Relaxed surfaces of NiMg3O4 (Pm-3m)

Miller indices refer to the conventional cell with roughly a = 4.2 Å. A slab's termination, or an adsorbate's site, needn't be the most stable one. Unless it was free, the lattice is the bulk crystal's, which may come from another functional.

A (100) slab (18 Mg, 6 Ni and 24 O atoms), relaxed in r2SCAN+rVV10+U with the first 16 atoms held:
48
Lattice="5.9271 0 0 0 5.9271 0 0 0 24.7977" pbc="T T F"
O 0 0 11.351
O 2.964 0 11.351
Mg 1.482 1.482 11.351
Mg 4.445 1.482 11.351
O 0 2.964 11.351
O 2.964 2.964 11.351
Mg 1.482 4.445 11.351
Mg 4.445 4.445 11.351
Ni 0 0 13.447
Mg 2.964 0 13.447
O 1.482 1.482 13.447
O 4.445 1.482 13.447
Mg 0 2.964 13.447
Ni 2.964 2.964 13.447
O 1.482 4.445 13.447
O 4.445 4.445 13.447
O 0 0 7.129
O 2.964 2.964 7.129
O 2.964 0 7.156
Mg 1.482 1.482 7.201
Mg 4.445 1.482 7.201
O 0 2.964 7.156
Mg 1.482 4.445 7.201
Mg 4.445 4.445 7.201
Ni 0 0 9.245
Ni 2.964 2.964 9.245
Mg 2.964 0 9.263
O 1.482 1.482 9.266
O 4.445 1.482 9.266
Mg 0 2.964 9.263
O 1.482 4.445 9.266
O 4.445 4.445 9.266
O 0 0 15.535
O 2.964 0 15.532
Mg 1.482 1.482 15.543
Mg 4.445 1.482 15.543
O 0 2.964 15.532
O 2.964 2.964 15.535
Mg 1.482 4.445 15.543
Mg 4.445 4.445 15.543
Ni 0 0 17.593
Mg 2.964 0 17.626
O 1.482 1.482 17.638
O 4.445 1.482 17.638
Mg 0 2.964 17.626
Ni 2.964 2.964 17.593
O 1.482 4.445 17.638
O 4.445 4.445 17.638

A (100) slab (30 Mg, 10 Ni and 40 O atoms), relaxed in r2SCAN+rVV10+U with the first 32 atoms held:
80
Lattice="5.9271 0 0 0 5.9271 0 0 0 33.1798" pbc="T T F"
Ni 0 0 13.447
Mg 2.964 0 13.447
O 1.482 1.482 13.447
O 4.445 1.482 13.447
Mg 0 2.964 13.447
Ni 2.964 2.964 13.447
O 1.482 4.445 13.447
O 4.445 4.445 13.447
O 0 0 15.542
O 2.964 0 15.542
Mg 1.482 1.482 15.542
Mg 4.445 1.482 15.542
O 0 2.964 15.542
O 2.964 2.964 15.542
Mg 1.482 4.445 15.542
Mg 4.445 4.445 15.542
Ni 0 0 17.638
Mg 2.964 0 17.638
O 1.482 1.482 17.638
O 4.445 1.482 17.638
Mg 0 2.964 17.638
Ni 2.964 2.964 17.638
O 1.482 4.445 17.638
O 4.445 4.445 17.638
O 0 0 19.733
O 2.964 0 19.733
Mg 1.482 1.482 19.733
Mg 4.445 1.482 19.733
O 0 2.964 19.733
O 2.964 2.964 19.733
Mg 1.482 4.445 19.733
Mg 4.445 4.445 19.733
O 0 0 7.131
O 2.964 2.964 7.131
O 2.964 0 7.161
Mg 1.482 1.482 7.204
Mg 4.445 1.482 7.204
O 0 2.964 7.161
Mg 1.482 4.445 7.204
Mg 4.445 4.445 7.204
Ni 0 0 9.248
Ni 2.964 2.964 9.248
Mg 2.964 0 9.267
O 1.482 1.482 9.27
O 4.445 1.482 9.27
Mg 0 2.964 9.267
O 1.482 4.445 9.27
O 4.445 4.445 9.27
O 0 0 11.352
O 2.964 0 11.357
Mg 1.482 1.482 11.357
Mg 4.445 1.482 11.357
O 0 2.964 11.357
O 2.964 2.964 11.352
Mg 1.482 4.445 11.357
Mg 4.445 4.445 11.357
Ni 0 0 21.821
Mg 2.964 0 21.824
O 1.482 1.482 21.823
O 4.445 1.482 21.823
Mg 0 2.964 21.824
Ni 2.964 2.964 21.821
O 1.482 4.445 21.823
O 4.445 4.445 21.823
O 0 0 23.91
O 2.964 0 23.907
Mg 1.482 1.482 23.918
Mg 4.445 1.482 23.918
O 0 2.964 23.907
O 2.964 2.964 23.91
Mg 1.482 4.445 23.918
Mg 4.445 4.445 23.918
Ni 0 0 25.969
Mg 2.964 0 26.002
O 1.482 1.482 26.014
O 4.445 1.482 26.014
Mg 0 2.964 26.002
Ni 2.964 2.964 25.969
O 1.482 4.445 26.014
O 4.445 4.445 26.014
